Relaxed structures from a DFT study of interstitial H in amorphous In-Ga oxide (In:Ga = 1:2)

They can include metastable forms and reference structures, such as a clean host or a free molecule. Learned potentials proposed many of the starting structures, and made any amorphous part.

A periodic cell (Ga48HIn24O108, charge +1), relaxed in r2SCAN:
181
Lattice="13.0232 0 0 0 13.0232 0 0 0 13.0232" pbc="T T T"
In 10.162 5.235 0.018
O 2.339 10.529 0.036
O 0.451 7.206 0.171
Ga 11.301 10.614 0.443
Ga 9.25 8.145 0.521
O 9.572 10.008 0.499
O 9.306 3.374 0.597
O 2.984 1.102 0.731
O 0.525 2.266 0.661
O 12.006 4.401 0.726
O 8.446 6.365 0.678
Ga 2.724 12.248 0.779
Ga 7.474 3.458 0.998
In 2.195 8.46 1.11
O 8.95 12.505 1.051
In 3.52 4.863 1.161
Ga 0.448 5.692 1.247
O 11.111 1.324 1.309
O 6.734 1.785 1.358
In 5.099 10.604 1.411
O 6.894 9.494 1.51
O 0.949 12.742 1.566
In 5.821 7.579 1.745
Ga 8.151 10.887 1.726
O 4.144 8.799 1.939
Ga 11.981 2.938 2.011
O 6.555 12.149 2.007
Ga 1.715 1.687 2.088
O 5.181 5.6 2.109
O 2.134 6.289 2.079
O 11.498 11.052 2.196
O 9.424 8.313 2.443
O 3.559 11.671 2.35
O 2.733 3.502 2.64
O 1.427 9.6 2.667
In 10.121 12.964 2.719
O 7.689 4.091 2.752
Ga 6.778 0.75 2.958
O 12.859 5.233 3.005
O 0.253 2.28 3.147
O 10.011 5.623 3.093
In 0.34 11.448 3.096
O 6.95 6.904 3.412
Ga 8.775 6.959 3.437
O 2.719 1.067 3.55
O 10.756 2.912 3.511
Ga 6.235 5.025 3.522
O 8.948 11.05 3.484
In 10.631 9.566 3.577
O 8.461 0.911 3.743
Ga 9.297 3.982 3.707
Ga 3.874 2.471 3.811
In 1.721 5.093 3.905
Ga 2.722 9.965 3.946
O 5.253 0.852 4.042
Ga 11.572 6.118 3.971
O 11.902 7.896 3.988
Ga 3.681 12.56 4.011
O 5.263 3.587 4.18
O 11.541 12.954 4.315
O 4.427 10.562 4.482
O 1.917 11.676 4.48
O 12.398 10.323 4.638
In 12.256 1.984 4.913
H 4.704 8.806 4.882
O 3.276 5.439 5.145
O 4.689 7.873 5.162
Ga 0.181 8.56 5.203
O 8.817 7.159 5.303
O 2.006 8.945 5.295
O 8.861 4.27 5.452
O 6.369 5.35 5.508
O 0.888 6.645 5.469
O 0.607 3.901 5.572
In 6.7 7.46 5.637
In 8.202 11.034 5.607
In 9.041 1.279 5.733
O 3.515 2.623 5.721
O 10.076 9.902 5.666
Ga 11.355 11.599 5.696
O 11.245 5.619 5.773
Ga 4.643 4.496 5.862
O 6.781 9.575 5.99
O 0.802 1.291 6.118
Ga 5.04 11.058 6.145
O 3.789 12.623 6.078
In 2.953 7.243 6.23
O 6.449 12.304 6.242
In 5.331 1.363 6.277
O 7.316 2.137 6.28
Ga 1.82 2.752 6.442
O 9.68 12.394 6.395
In 1.693 12.505 6.433
O 10.807 2.072 6.457
Ga 12.944 5.402 6.452
Ga 9.5 5.883 6.53
Ga 7.315 3.969 6.612
O 12.798 11.687 6.842
O 12.391 8.462 6.949
Ga 10.59 8.879 7.126
O 5.45 3.584 7.272
O 4.181 5.974 7.548
O 8.46 4.906 7.839
O 9.766 7.391 7.839
O 6.638 7.541 7.776
O 4.887 10.095 7.778
O 7.866 10.987 7.945
O 2.313 8.353 7.998
Ga 6.72 9.427 7.998
O 2.1 3.28 8.146
O 5.462 0.801 8.243
O 0.168 5.69 8.214
Ga 11.045 1.828 8.258
O 10.544 10.316 8.303
Ga 6.665 12.401 8.348
In 0.406 7.765 8.6
Ga 9.476 11.907 8.636
Ga 12.678 12.077 8.617
O 1.303 12.942 8.625
O 11.125 0.041 8.785
In 3.896 4.187 8.835
Ga 5.418 6.637 8.808
O 8.222 0.307 8.933
O 12.329 3.012 8.893
Ga 3.583 9.306 8.891
Ga 0.834 4.189 9.265
O 9.783 2.596 9.426
Ga 8.563 4.564 9.689
O 7.374 9.185 9.731
O 12.835 10.59 9.715
In 8.953 7.797 9.819
O 4.569 7.992 9.789
Ga 5.099 0.892 10.021
O 2.321 5.123 9.953
O 5.31 5.278 10.037
O 5.694 11.955 9.962
O 7.323 3.282 10.059
Ga 11.085 10.118 10.108
Ga 1.72 0.627 10.246
Ga 8.171 1.637 10.237
O 3.014 10.437 10.23
O 4.496 2.71 10.256
Ga 11.265 3.527 10.377
O 7.834 6.164 10.386
O 10.903 8.334 10.427
O 9.688 11.25 10.494
O 0.554 7.844 10.633
O 3.482 0.302 10.792
O 12.838 4.611 10.901
O 10.019 4.785 10.914
O 1.474 2.345 10.986
Ga 4.415 11.326 11.142
Ga 5.8 3.826 11.179
O 6.431 1.26 11.298
In 1.164 10.504 11.351
In 1.699 6.258 11.5
Ga 7.176 9.806 11.465
O 0.884 12.609 11.513
Ga 4.624 8.04 11.638
O 9.032 0.953 11.784
O 11.632 2.322 11.807
Ga 12.148 7.914 11.927
O 5.329 9.739 11.871
In 3.301 2.214 12.045
O 8.174 8.303 11.979
Ga 9.331 12.118 12.141
Ga 0.336 3.418 12.249
Ga 7.339 6.315 12.19
O 7.563 11.428 12.223
O 3.034 7.59 12.377
O 12.441 9.704 12.384
O 6.981 4.424 12.53
O 11.202 12.172 12.505
O 4.421 3.795 12.655
O 5.74 7.046 12.692
Ga 10.126 1.933 12.858
O 4.633 12.064 12.876
In 6.554 0.12 13.015
In 12.729 0.46 12.975
O 1.609 4.695 13.011
O 10.806 7.223 12.974

A periodic cell (Ga48HIn24O108, charge +1), relaxed in HSE06:
181
Lattice="13.0232 0 0 0 13.0232 0 0 0 13.0232" pbc="T T T"
O 2.31 10.55 0.046
O 0.47 7.229 0.185
Ga 11.304 10.604 0.44
Ga 9.276 8.126 0.515
O 9.584 9.989 0.499
O 9.306 3.379 0.57
O 2.965 1.099 0.719
O 0.517 2.264 0.661
O 12.005 4.406 0.744
O 8.479 6.348 0.653
Ga 2.73 12.251 0.795
Ga 7.485 3.454 0.993
In 2.214 8.463 1.105
O 8.968 12.474 1.061
In 3.52 4.846 1.172
Ga 0.454 5.705 1.245
O 11.1 1.326 1.316
O 6.75 1.775 1.344
In 5.11 10.614 1.431
O 6.892 9.503 1.518
O 0.946 12.738 1.578
In 5.827 7.578 1.728
Ga 8.164 10.868 1.732
O 4.17 8.797 1.868
Ga 11.97 2.937 2.008
O 6.564 12.154 1.994
Ga 1.706 1.687 2.089
O 5.178 5.607 2.099
O 2.151 6.278 2.072
O 11.515 11.015 2.194
O 9.434 8.309 2.444
O 3.587 11.693 2.356
O 2.725 3.507 2.647
O 7.689 4.089 2.748
O 1.473 9.595 2.68
In 10.114 12.955 2.72
Ga 6.777 0.749 2.947
O 12.871 5.282 3.008
O 0.24 2.282 3.141
O 10.001 5.642 3.12
In 0.352 11.411 3.078
O 6.943 6.91 3.399
Ga 8.766 6.976 3.45
O 2.726 1.075 3.538
O 10.757 2.936 3.511
Ga 6.234 5.03 3.508
O 8.951 11.035 3.492
In 10.631 9.566 3.583
O 8.46 0.902 3.734
Ga 9.296 4 3.712
Ga 3.865 2.481 3.817
In 1.723 5.111 3.9
O 5.26 0.857 4.046
Ga 11.568 6.13 3.977
O 11.888 7.906 4.022
Ga 2.695 9.974 4.013
Ga 3.675 12.573 4.014
O 5.246 3.605 4.168
O 11.517 12.963 4.306
O 4.407 10.541 4.507
O 1.905 11.689 4.479
O 12.396 10.331 4.637
In 12.247 1.976 4.9
H 4.687 8.812 4.915
O 3.259 5.436 5.158
O 4.676 7.882 5.192
Ga 0.161 8.561 5.237
O 8.788 7.161 5.313
O 1.98 8.947 5.339
O 8.853 4.285 5.452
O 6.362 5.356 5.493
O 0.885 6.652 5.488
O 0.614 3.909 5.559
In 6.684 7.46 5.644
In 8.206 11.015 5.621
In 9.033 1.263 5.718
O 3.517 2.617 5.721
O 10.086 9.899 5.674
Ga 11.349 11.607 5.685
O 11.24 5.628 5.777
Ga 4.644 4.503 5.851
O 6.793 9.566 6.002
O 0.803 1.309 6.101
O 3.772 12.622 6.069
In 2.942 7.235 6.242
Ga 5.024 11.065 6.158
In 5.339 1.37 6.272
O 7.321 2.139 6.261
O 6.439 12.29 6.253
O 10.796 2.053 6.439
Ga 1.821 2.767 6.434
Ga 12.938 5.393 6.441
O 9.663 12.388 6.361
In 1.679 12.529 6.425
Ga 9.491 5.89 6.532
Ga 7.314 3.97 6.603
O 12.794 11.709 6.829
O 12.39 8.465 6.982
Ga 10.59 8.887 7.143
O 5.453 3.592 7.254
O 4.165 5.964 7.553
O 8.46 4.898 7.839
O 9.757 7.401 7.84
O 6.613 7.544 7.776
O 4.881 10.091 7.782
O 2.318 8.333 8.016
Ga 6.718 9.427 8.002
O 7.865 10.991 7.951
O 2.102 3.289 8.138
O 5.468 0.813 8.233
Ga 11.033 1.827 8.242
O 0.167 5.67 8.201
O 10.547 10.324 8.313
Ga 6.667 12.409 8.339
In 0.422 7.724 8.594
Ga 12.671 12.08 8.605
O 1.292 12.951 8.621
Ga 9.471 11.902 8.664
O 11.116 0.039 8.758
In 3.891 4.186 8.838
Ga 5.395 6.638 8.801
O 8.22 0.3 8.946
O 12.326 2.994 8.886
Ga 3.579 9.304 8.902
Ga 0.831 4.184 9.263
O 9.783 2.583 9.424
Ga 8.57 4.553 9.688
O 7.403 9.185 9.727
O 12.84 10.613 9.725
In 8.961 7.792 9.823
O 4.566 7.991 9.793
O 5.671 11.965 9.937
Ga 5.097 0.892 10.011
O 2.315 5.121 9.953
O 5.317 5.271 10.019
O 7.338 3.278 10.092
Ga 11.099 10.12 10.113
Ga 1.716 0.639 10.239
Ga 8.169 1.627 10.249
O 3.013 10.435 10.243
O 4.507 2.715 10.255
Ga 11.272 3.501 10.373
O 7.866 6.157 10.396
O 10.889 8.346 10.436
O 9.716 11.263 10.507
O 0.525 7.774 10.618
O 3.477 0.32 10.784
O 12.837 4.582 10.893
O 10.032 4.762 10.905
O 1.489 2.349 10.992
Ga 4.432 11.315 11.138
Ga 5.796 3.835 11.178
O 6.43 1.234 11.292
In 1.162 10.556 11.357
In 1.715 6.256 11.503
Ga 7.195 9.796 11.467
O 0.869 12.638 11.508
Ga 4.632 8.045 11.64
O 9.034 0.949 11.795
O 11.633 2.316 11.815
O 5.348 9.737 11.839
Ga 12.16 7.915 11.921
In 3.309 2.201 12.039
O 8.183 8.298 11.984
Ga 0.347 3.414 12.248
Ga 7.351 6.309 12.189
O 7.575 11.428 12.211
Ga 9.34 12.119 12.152
O 3.033 7.604 12.359
O 12.44 9.711 12.355
O 6.956 4.428 12.543
O 11.209 12.176 12.533
O 4.394 3.793 12.651
O 5.76 7.057 12.683
Ga 10.13 1.932 12.859
O 4.639 12.047 12.873
In 6.553 0.106 13.007
In 12.731 0.461 12.992
O 1.598 4.707 13.008
In 10.181 5.225 13.01
O 10.828 7.209 12.962

A periodic cell (Ga48HIn24O108, charge +1), relaxed in r2SCAN:
181
Lattice="13.0232 0 0 0 13.0232 0 0 0 13.0232" pbc="T T T"
In 10.176 5.237 0.017
O 2.376 10.43 0.004
O 0.468 7.134 0.091
Ga 9.284 8.144 0.518
O 9.593 10.01 0.522
Ga 11.331 10.616 0.476
O 9.312 3.38 0.578
O 2.964 1.091 0.686
O 0.507 2.24 0.675
O 12.013 4.391 0.736
O 8.454 6.38 0.665
Ga 2.684 12.237 0.681
Ga 7.479 3.466 0.974
In 2.187 8.422 0.999
O 8.971 12.507 1.039
In 3.526 4.833 1.157
Ga 0.454 5.66 1.232
O 11.105 1.316 1.307
O 6.749 1.792 1.331
O 6.822 9.521 1.513
In 5.078 10.677 1.456
O 0.944 12.688 1.548
In 5.871 7.583 1.685
Ga 8.149 10.898 1.702
Ga 11.988 2.917 2.013
O 6.565 12.173 1.983
Ga 1.722 1.649 2.084
O 5.17 5.645 2.082
O 2.132 6.258 2.064
O 4.092 8.771 2.174
O 11.531 11.103 2.222
O 3.456 11.63 2.258
O 9.416 8.326 2.446
O 0.987 9.368 2.379
O 2.752 3.438 2.614
O 7.683 4.108 2.725
In 10.135 12.948 2.721
Ga 6.791 0.776 2.949
O 12.861 5.253 3.011
O 9.991 5.644 3.099
In 0.469 11.344 3.097
O 0.267 2.281 3.164
H 1.315 8.983 3.227
O 6.94 6.938 3.387
O 2.741 0.988 3.507
O 10.762 2.94 3.507
Ga 6.229 5.044 3.492
Ga 8.771 6.992 3.473
O 8.942 11.039 3.467
In 10.659 9.577 3.557
O 8.476 0.909 3.733
Ga 9.286 3.991 3.696
Ga 3.931 2.356 3.766
In 1.709 4.971 3.869
O 5.288 0.891 4.025
Ga 11.555 6.103 3.981
O 11.87 7.878 4.032
Ga 3.719 9.112 4.033
Ga 3.501 12.357 4
O 5.227 3.608 4.097
O 4.574 10.72 4.38
O 11.455 12.986 4.378
O 12.425 10.296 4.641
O 1.83 11.697 4.566
O 2.031 8.757 4.727
In 12.238 1.971 4.923
O 4.57 7.925 5.133
O 3.2 5.354 5.161
Ga 0.181 8.539 5.214
O 8.748 7.204 5.324
O 8.821 4.326 5.424
O 6.314 5.372 5.459
O 0.587 3.912 5.57
O 0.867 6.687 5.589
In 6.577 7.507 5.576
In 8.22 11.034 5.59
In 9.027 1.254 5.738
O 3.522 2.583 5.68
O 10.097 9.924 5.655
Ga 11.37 11.596 5.697
Ga 4.624 4.42 5.774
O 11.221 5.624 5.787
O 6.764 9.609 5.965
Ga 5.108 11.067 6.11
O 3.805 12.581 6.089
O 0.778 1.314 6.158
In 5.34 1.304 6.232
O 7.308 2.16 6.246
In 2.922 7.168 6.213
O 6.504 12.334 6.239
Ga 1.831 2.76 6.417
O 9.671 12.386 6.449
O 10.774 2.102 6.457
Ga 12.912 5.392 6.479
Ga 9.459 5.92 6.52
In 1.69 12.525 6.453
Ga 7.293 3.991 6.586
O 12.783 11.695 6.862
O 12.415 8.53 6.966
Ga 10.601 8.902 7.122
O 5.439 3.613 7.239
O 4.131 5.993 7.561
O 6.597 7.555 7.721
O 8.44 4.924 7.824
O 9.778 7.415 7.834
O 2.285 8.48 7.838
O 4.907 10.126 7.755
Ga 6.722 9.428 7.984
O 7.861 10.975 7.952
O 2.108 3.296 8.117
O 5.476 0.814 8.224
O 0.152 5.693 8.242
Ga 11.031 1.852 8.251
O 10.54 10.326 8.307
Ga 6.676 12.407 8.336
In 0.445 7.767 8.574
Ga 9.476 11.926 8.598
Ga 12.655 12.106 8.621
O 1.287 12.946 8.656
O 11.111 0.074 8.804
In 3.911 4.191 8.799
Ga 5.394 6.652 8.771
Ga 3.574 9.345 8.817
O 8.226 0.325 8.917
O 12.325 3.027 8.889
Ga 0.843 4.174 9.256
O 9.776 2.63 9.425
Ga 8.581 4.561 9.669
O 4.502 7.997 9.733
O 7.35 9.146 9.724
In 8.974 7.808 9.814
O 12.805 10.649 9.756
O 2.332 5.111 9.939
Ga 5.113 0.909 9.995
O 5.312 5.309 10.022
O 5.721 11.958 9.952
O 7.325 3.296 10.053
Ga 11.065 10.142 10.111
Ga 8.171 1.645 10.23
O 4.506 2.728 10.236
O 3.014 10.449 10.186
Ga 1.735 0.589 10.279
Ga 11.275 3.54 10.38
O 7.861 6.17 10.367
O 10.925 8.349 10.43
O 9.654 11.254 10.484
O 0.614 7.902 10.612
O 3.512 0.306 10.769
O 12.862 4.603 10.91
O 10.036 4.804 10.911
O 1.472 2.319 10.983
Ga 4.428 11.322 11.105
Ga 5.805 3.853 11.158
O 6.441 1.264 11.278
In 1.171 10.449 11.33
Ga 7.179 9.808 11.447
In 1.692 6.222 11.482
Ga 4.637 8.031 11.569
O 1.013 12.568 11.627
O 9.04 0.951 11.773
O 11.636 2.319 11.799
O 5.324 9.728 11.834
Ga 12.162 7.92 11.909
In 3.316 2.223 12.025
O 8.205 8.325 11.974
Ga 9.338 12.115 12.138
Ga 0.346 3.382 12.247
Ga 7.369 6.323 12.163
O 7.566 11.409 12.252
O 3.097 7.507 12.382
O 12.472 9.683 12.431
O 6.988 4.447 12.514
O 11.219 12.142 12.476
O 4.446 3.792 12.644
O 5.773 7.083 12.652
O 4.627 12.053 12.844
Ga 10.13 1.931 12.853
In 6.551 0.127 12.993
In 12.726 0.429 12.991
O 1.627 4.647 13.007
O 10.832 7.222 12.977

A periodic cell (Ga48HIn24O108, charge +1), relaxed in HSE06:
181
Lattice="13.0232 0 0 0 13.0232 0 0 0 13.0232" pbc="T T T"
O 2.353 10.45 0.002
O 0.488 7.144 0.099
Ga 9.307 8.124 0.512
O 9.598 9.99 0.523
Ga 11.329 10.602 0.474
O 9.317 3.388 0.551
O 8.494 6.359 0.641
O 2.943 1.078 0.671
O 0.501 2.235 0.678
Ga 2.682 12.231 0.702
O 12.017 4.397 0.758
Ga 7.496 3.47 0.967
In 2.184 8.437 0.978
O 8.984 12.477 1.05
In 3.534 4.812 1.16
Ga 0.467 5.665 1.23
O 11.097 1.317 1.315
O 6.777 1.787 1.313
O 6.805 9.533 1.531
In 5.091 10.702 1.496
O 0.937 12.674 1.556
In 5.85 7.595 1.689
Ga 8.159 10.88 1.71
Ga 11.986 2.912 2.011
O 6.575 12.187 1.98
Ga 1.726 1.649 2.087
O 5.17 5.654 2.067
O 2.154 6.225 2.057
O 4.087 8.779 2.174
O 11.529 11.071 2.223
O 3.457 11.625 2.271
O 9.424 8.322 2.447
O 1.015 9.361 2.386
O 2.757 3.421 2.61
O 7.689 4.106 2.724
In 10.132 12.934 2.721
Ga 6.811 0.792 2.938
O 12.885 5.298 3.022
O 9.987 5.66 3.125
In 0.453 11.319 3.091
O 0.266 2.28 3.161
H 1.333 8.973 3.233
O 6.935 6.947 3.373
O 2.774 0.979 3.486
O 10.773 2.963 3.509
Ga 6.234 5.056 3.475
Ga 8.763 7.002 3.48
O 8.937 11.025 3.476
In 10.652 9.572 3.571
O 8.492 0.909 3.727
Ga 9.292 4.006 3.703
Ga 3.951 2.346 3.771
In 1.726 4.947 3.847
O 5.335 0.941 4.035
Ga 11.558 6.114 3.984
Ga 3.711 9.096 4.034
Ga 3.455 12.334 4.019
O 5.2 3.647 4.077
O 11.864 7.887 4.058
O 4.543 10.709 4.399
O 11.442 12.988 4.369
O 12.411 10.3 4.645
O 1.78 11.723 4.567
O 2.024 8.761 4.724
In 12.236 1.96 4.912
O 4.561 7.909 5.13
O 3.17 5.341 5.181
Ga 0.177 8.548 5.234
O 8.725 7.198 5.328
O 8.82 4.331 5.428
O 6.314 5.38 5.446
O 0.602 3.927 5.554
O 0.868 6.723 5.649
In 6.567 7.506 5.583
In 8.215 11.02 5.603
In 9.023 1.249 5.728
O 3.533 2.574 5.676
O 10.094 9.923 5.663
Ga 11.357 11.602 5.693
Ga 4.626 4.429 5.76
O 11.223 5.631 5.789
O 6.764 9.604 5.971
O 0.786 1.338 6.14
Ga 5.089 11.072 6.119
O 3.779 12.578 6.074
In 5.354 1.304 6.227
O 7.318 2.161 6.248
In 2.92 7.163 6.216
O 6.486 12.322 6.246
O 10.773 2.082 6.442
Ga 1.842 2.779 6.406
O 9.649 12.385 6.425
Ga 12.916 5.39 6.467
Ga 9.456 5.923 6.521
In 1.669 12.548 6.452
Ga 7.293 3.994 6.583
O 12.771 11.721 6.854
O 12.419 8.554 6.992
Ga 10.606 8.911 7.134
O 5.441 3.629 7.223
O 4.115 5.99 7.566
O 6.573 7.562 7.722
O 8.444 4.919 7.827
O 9.774 7.425 7.833
O 4.898 10.123 7.757
O 2.294 8.464 7.851
Ga 6.716 9.431 7.989
O 7.851 10.981 7.953
O 2.112 3.308 8.109
O 5.47 0.818 8.213
Ga 11.024 1.854 8.239
O 0.141 5.672 8.233
O 10.534 10.339 8.309
Ga 6.67 12.413 8.332
In 0.462 7.727 8.553
Ga 9.467 11.93 8.612
Ga 12.644 12.109 8.617
O 1.276 12.951 8.653
O 11.101 0.075 8.779
In 3.909 4.191 8.801
Ga 5.373 6.655 8.764
Ga 3.569 9.346 8.829
O 8.216 0.321 8.926
O 12.327 3.008 8.888
Ga 0.841 4.175 9.253
O 9.778 2.619 9.425
Ga 8.588 4.553 9.672
O 4.503 7.999 9.738
O 7.38 9.151 9.72
In 8.976 7.8 9.813
O 12.798 10.667 9.765
O 2.327 5.114 9.937
O 5.693 11.967 9.934
Ga 5.109 0.906 9.987
O 5.32 5.303 10.006
O 7.342 3.292 10.088
Ga 11.063 10.147 10.106
Ga 8.171 1.636 10.241
O 4.516 2.73 10.234
O 3.01 10.447 10.201
Ga 1.731 0.601 10.27
Ga 11.284 3.517 10.379
O 7.888 6.165 10.384
O 10.898 8.37 10.445
O 9.672 11.275 10.489
O 0.578 7.835 10.588
O 3.505 0.318 10.768
O 12.865 4.576 10.906
O 10.053 4.786 10.9
O 1.49 2.321 10.99
Ga 4.437 11.314 11.111
Ga 5.803 3.86 11.157
O 6.439 1.238 11.272
In 1.16 10.502 11.332
Ga 7.194 9.8 11.45
In 1.699 6.219 11.485
Ga 4.643 8.036 11.571
O 0.98 12.595 11.607
O 9.042 0.948 11.785
O 11.64 2.315 11.809
O 5.34 9.727 11.804
Ga 12.172 7.922 11.895
In 3.325 2.205 12.02
O 8.203 8.317 11.985
Ga 9.344 12.116 12.145
Ga 0.363 3.373 12.245
Ga 7.375 6.325 12.172
O 7.575 11.409 12.243
O 3.092 7.529 12.366
O 12.48 9.684 12.421
O 6.962 4.457 12.528
O 11.222 12.142 12.504
O 4.429 3.778 12.643
O 5.784 7.102 12.66
Ga 10.136 1.931 12.855
O 4.637 12.036 12.854
In 6.554 0.115 12.987
In 12.727 0.427 13.009
O 1.624 4.651 13
In 10.202 5.229 13.009
O 10.854 7.211 12.962

A periodic cell (Ga48HIn24O108, charge +1), relaxed in r2SCAN:
181
Lattice="13.0232 0 0 0 13.0232 0 0 0 13.0232" pbc="T T T"
In 12.727 0.411 0.003
In 10.172 5.232 0.01
O 2.309 10.442 0.074
O 0.476 7.168 0.164
Ga 11.301 10.621 0.436
Ga 9.268 8.136 0.522
O 9.583 10.001 0.503
O 9.309 3.375 0.572
O 8.449 6.37 0.647
O 2.959 1.108 0.718
O 0.499 2.229 0.68
O 12.008 4.389 0.73
Ga 2.714 12.253 0.685
Ga 7.475 3.458 0.97
O 8.985 12.49 1.025
In 2.207 8.405 1.063
In 3.526 4.779 1.18
Ga 0.458 5.653 1.245
O 11.094 1.315 1.298
O 6.731 1.785 1.32
O 6.868 9.513 1.483
In 5.085 10.636 1.451
O 0.958 12.662 1.582
In 5.88 7.561 1.68
Ga 8.156 10.888 1.691
Ga 11.973 2.921 2.008
O 6.562 12.161 1.964
Ga 1.695 1.63 2.118
O 5.184 5.598 2.064
O 2.161 6.217 2.085
O 4.18 8.755 2.08
O 11.618 11.029 2.178
O 3.506 11.691 2.263
O 9.411 8.336 2.447
O 2.72 3.415 2.654
O 7.68 4.093 2.725
In 10.112 12.971 2.713
O 1.677 9.31 2.821
Ga 6.762 0.762 2.929
O 12.851 5.264 3.006
In 0.606 11.114 2.951
O 9.981 5.692 3.101
O 0.229 2.262 3.164
O 6.928 6.923 3.377
O 10.738 2.962 3.495
Ga 6.22 5.013 3.486
Ga 8.751 7.029 3.503
In 10.662 9.601 3.542
O 8.961 11.053 3.453
O 2.664 0.946 3.586
O 8.433 0.899 3.718
Ga 9.285 4.037 3.692
Ga 3.866 2.341 3.801
In 1.713 5.059 3.896
Ga 11.562 6.179 3.942
Ga 3.387 9.12 3.907
O 5.232 0.838 3.998
O 11.941 7.948 3.957
Ga 3.62 12.395 4
O 5.196 3.579 4.099
O 11.321 0.054 4.422
O 4.447 10.656 4.375
O 12.443 10.371 4.592
O 1.831 11.63 4.636
In 12.21 2.037 4.933
O 4.399 7.863 4.918
H 1.923 10.685 5.004
Ga 0.244 8.617 5.181
O 8.681 7.264 5.339
O 2.053 9.134 5.349
O 8.805 4.388 5.413
O 3.099 5.264 5.351
O 6.277 5.378 5.434
O 0.912 6.734 5.454
In 6.432 7.528 5.503
O 0.527 3.962 5.557
O 10.115 9.942 5.636
In 8.213 11.017 5.59
In 9.045 1.232 5.705
O 3.516 2.539 5.709
Ga 11.393 11.638 5.667
Ga 4.624 4.403 5.779
O 11.209 5.735 5.756
O 6.692 9.617 5.91
Ga 5.098 10.971 6.067
O 3.799 12.581 6.082
In 5.353 1.294 6.23
O 0.773 1.394 6.155
O 7.319 2.163 6.199
O 6.464 12.301 6.218
In 2.931 7.217 6.294
Ga 1.818 2.865 6.394
Ga 12.911 5.499 6.423
O 10.747 2.14 6.464
Ga 9.424 5.977 6.507
O 9.657 12.377 6.477
In 1.736 12.675 6.534
Ga 7.297 3.994 6.577
O 12.822 11.759 6.826
O 12.413 8.51 6.933
Ga 10.611 8.914 7.102
O 5.454 3.612 7.24
O 4.179 6.032 7.59
O 6.584 7.562 7.664
O 8.433 4.938 7.815
O 9.773 7.441 7.832
O 4.883 10.085 7.751
O 7.853 10.944 7.914
O 2.289 8.362 8.026
Ga 6.708 9.41 7.981
O 2.098 3.343 8.11
O 5.486 0.811 8.216
Ga 11.033 1.868 8.248
O 0.161 5.744 8.194
O 10.577 10.349 8.282
Ga 6.661 12.382 8.317
In 0.377 7.814 8.618
Ga 9.482 11.933 8.559
Ga 12.649 12.092 8.602
O 1.276 12.963 8.677
O 11.121 0.085 8.79
In 3.903 4.226 8.803
Ga 5.448 6.659 8.799
O 8.211 0.3 8.909
O 12.317 3.058 8.881
Ga 3.583 9.318 8.87
Ga 0.824 4.231 9.229
O 9.77 2.628 9.424
Ga 8.573 4.558 9.654
O 7.355 9.145 9.716
O 12.825 10.637 9.743
In 8.983 7.81 9.819
O 4.587 8.016 9.769
O 2.32 5.129 9.946
O 5.704 11.949 9.931
Ga 5.102 0.914 9.982
O 7.319 3.287 10.034
O 5.317 5.304 10.037
Ga 11.072 10.147 10.095
Ga 8.165 1.638 10.209
O 4.492 2.732 10.224
O 3.018 10.438 10.226
Ga 1.721 0.596 10.305
O 7.844 6.174 10.341
Ga 11.271 3.556 10.377
O 10.94 8.352 10.412
O 9.659 11.256 10.457
O 0.59 7.88 10.654
O 3.506 0.312 10.771
O 12.858 4.617 10.908
O 10.024 4.815 10.9
O 1.469 2.318 11.005
Ga 4.441 11.316 11.108
Ga 5.803 3.834 11.15
O 6.428 1.26 11.267
Ga 7.183 9.799 11.447
In 1.173 10.448 11.354
In 1.7 6.231 11.505
Ga 4.641 8.034 11.602
O 1.009 12.566 11.645
O 9.03 0.957 11.76
O 11.633 2.332 11.79
Ga 12.163 7.917 11.93
O 5.335 9.733 11.863
In 3.314 2.214 12.031
O 8.215 8.316 11.958
Ga 7.365 6.304 12.145
Ga 9.33 12.125 12.105
Ga 0.339 3.379 12.245
O 7.564 11.423 12.214
O 3.082 7.536 12.386
O 12.466 9.684 12.427
O 11.214 12.153 12.45
O 6.994 4.427 12.499
O 4.449 3.773 12.65
O 5.78 7.064 12.651
Ga 10.13 1.934 12.835
O 4.609 12.049 12.842
In 6.538 0.119 12.98
O 1.618 4.648 13.014
O 10.826 7.219 12.975
